Relaxed structures: ZnO/Mg0.0625Cd0.25Zn0.6875O on ZnO(10−10)

Each layer is strained to the substrate's lattice, and an alloy is one quasirandom cell.

Bulk Mg0.0625Cd0.25Zn0.6875O, strained in its (10-10) plane (4 Cd, 1 Mg, 16 O and 11 Zn atoms), relaxed in r2SCAN+rVV10:
32
Lattice="10.428 0 0 0 6.456 0 0 -3.228 5.9567" pbc="T T T"
O 0.586 1.729 0.917
O 0.816 4.748 0.877
Cd 9.063 4.839 0.948
Zn 3.897 1.615 0.974
Mg 9.067 1.633 1.015
Zn 3.884 4.81 0.985
O 5.868 1.618 1.069
O 5.88 4.837 1.09
O 3.458 -0.011 2.009
Zn 6.452 0.011 2.027
Zn 1.304 3.213 1.977
O 3.267 3.204 1.985
Zn 6.459 3.218 2.027
Cd 1.291 0.032 2.054
O 8.456 0.115 2.103
O 8.434 3.128 2.11
O 5.763 -0.029 3.812
O 5.667 3.25 3.767
Zn 9.129 -0.014 3.947
O 0.786 3.242 3.911
Zn 3.734 3.233 3.921
Zn 9.218 3.26 3.904
Zn 3.829 -0.032 3.962
O 0.671 0.002 4.108
O 8.603 1.65 4.809
Cd 6.52 -1.656 4.974
Zn 1.263 -1.616 5.039
O 3.259 -1.624 5.03
O 8.705 -1.631 5.016
Zn 1.336 1.632 4.967
O 3.331 1.6 5.007
Cd 6.423 1.644 4.967

A superlattice of the two layers (8 Cd, 2 Mg, 64 O and 54 Zn atoms), relaxed in r2SCAN:
128
Lattice="10.428 0 0 0 6.456 0 0 0 23.0973" pbc="T T T"
O 0.7 1.588 0.892
Zn 3.849 1.599 0.872
Zn 9.153 1.598 0.89
O 0.708 4.847 0.904
Zn 3.848 4.83 0.876
Zn 9.162 4.839 0.917
O 5.815 1.601 1.078
O 5.812 4.832 1.088
Zn 1.291 3.213 1.839
O 3.258 3.213 1.84
O 8.489 3.214 1.818
O 3.264 6.444 1.846
O 8.483 6.452 1.832
Zn 6.506 3.214 1.942
Zn 1.299 6.449 1.872
Zn 6.503 6.445 1.953
O 0.658 3.216 3.706
Zn 3.893 3.212 3.709
Zn 9.11 3.22 3.701
O 0.654 6.439 3.724
Zn 3.895 6.435 3.716
Zn 9.108 6.438 3.71
O 5.866 3.216 3.793
O 5.867 6.438 3.802
Zn 1.293 1.602 4.649
O 8.478 1.605 4.626
O 3.266 1.598 4.66
Zn 6.502 1.601 4.702
Zn 1.289 4.824 4.662
O 3.264 4.823 4.668
Zn 6.504 4.824 4.713
O 8.484 4.827 4.653
O 0.662 1.603 6.513
Zn 3.888 1.598 6.533
Zn 9.116 1.609 6.485
O 0.658 4.843 6.528
Zn 3.889 4.834 6.544
Zn 9.108 4.837 6.53
O 5.861 1.605 6.552
O 5.865 4.836 6.567
O 8.481 0.014 7.438
Zn 1.29 3.218 7.445
O 8.476 3.205 7.432
Zn 1.282 0 7.479
O 3.263 3.214 7.485
Zn 6.5 3.215 7.477
O 3.257 6.448 7.493
Zn 6.503 6.455 7.48
O 5.841 0.027 9.328
Zn 9.114 0.043 9.305
O 0.657 3.227 9.303
O 5.843 3.207 9.326
Zn 9.111 3.195 9.298
O 0.667 0.012 9.359
Zn 3.867 0.024 9.371
Zn 3.872 3.206 9.362
O 8.403 4.846 10.07
Zn 1.329 4.824 10.24
Zn 6.439 4.846 10.225
Zn 1.256 1.645 10.32
Zn 6.507 1.617 10.261
O 8.488 1.621 10.335
O 3.31 4.84 10.324
O 3.24 1.618 10.359
O 5.916 1.631 12.13
O 0.522 1.761 12.131
O 0.762 4.736 12.096
O 5.933 4.849 12.124
Cd 9.018 4.847 12.141
Zn 3.943 1.639 12.213
Mg 9.006 1.653 12.243
Zn 3.931 4.821 12.208
Zn 6.451 0.019 13.131
Zn 6.453 3.236 13.137
Cd 1.286 0.047 13.206
O 3.46 0.002 13.199
Zn 1.295 3.219 13.189
O 3.265 3.223 13.187
O 8.445 0.121 13.314
O 8.414 3.149 13.34
O 5.672 3.258 14.891
O 5.768 6.442 14.928
O 0.785 3.251 15.12
Zn 3.74 3.251 15.113
Zn 9.218 3.26 15.12
Zn 3.834 6.44 15.142
Zn 9.139 6.45 15.146
O 0.685 0.019 15.278
O 8.609 1.649 16.034
Cd 6.427 1.652 16.11
Cd 6.522 4.815 16.105
Zn 1.339 1.639 16.162
O 3.34 1.613 16.184
O 8.702 4.836 16.214
Zn 1.269 4.861 16.215
O 3.269 4.851 16.202
O 0.816 1.532 18.027
Zn 3.911 1.596 18.107
Cd 9.06 1.614 18.135
Zn 3.915 4.856 18.089
O 0.596 4.958 18.052
O 5.913 1.615 18.213
O 5.887 4.849 18.171
Mg 9.08 4.867 18.152
O 3.474 3.232 19.113
Zn 1.328 6.442 19.097
O 3.294 6.445 19.091
Cd 1.304 3.27 19.204
Zn 6.467 3.254 19.158
Zn 6.469 6.439 19.155
O 8.469 3.373 19.265
O 8.441 6.334 19.267
O 5.718 6.45 20.92
O 5.793 3.227 20.958
Zn 3.78 6.449 21.014
O 0.78 6.451 21.014
Zn 3.851 3.22 21.057
Zn 9.137 3.251 21.106
Zn 9.22 6.437 21.057
O 0.677 3.231 21.261
Zn 1.289 1.581 22.108
O 3.279 1.606 22.067
Cd 6.521 1.582 22.13
O 8.703 1.591 22.067
O 3.282 4.835 22.071
Zn 1.294 4.873 22.124
Cd 6.512 4.867 22.14
O 8.692 4.871 22.118
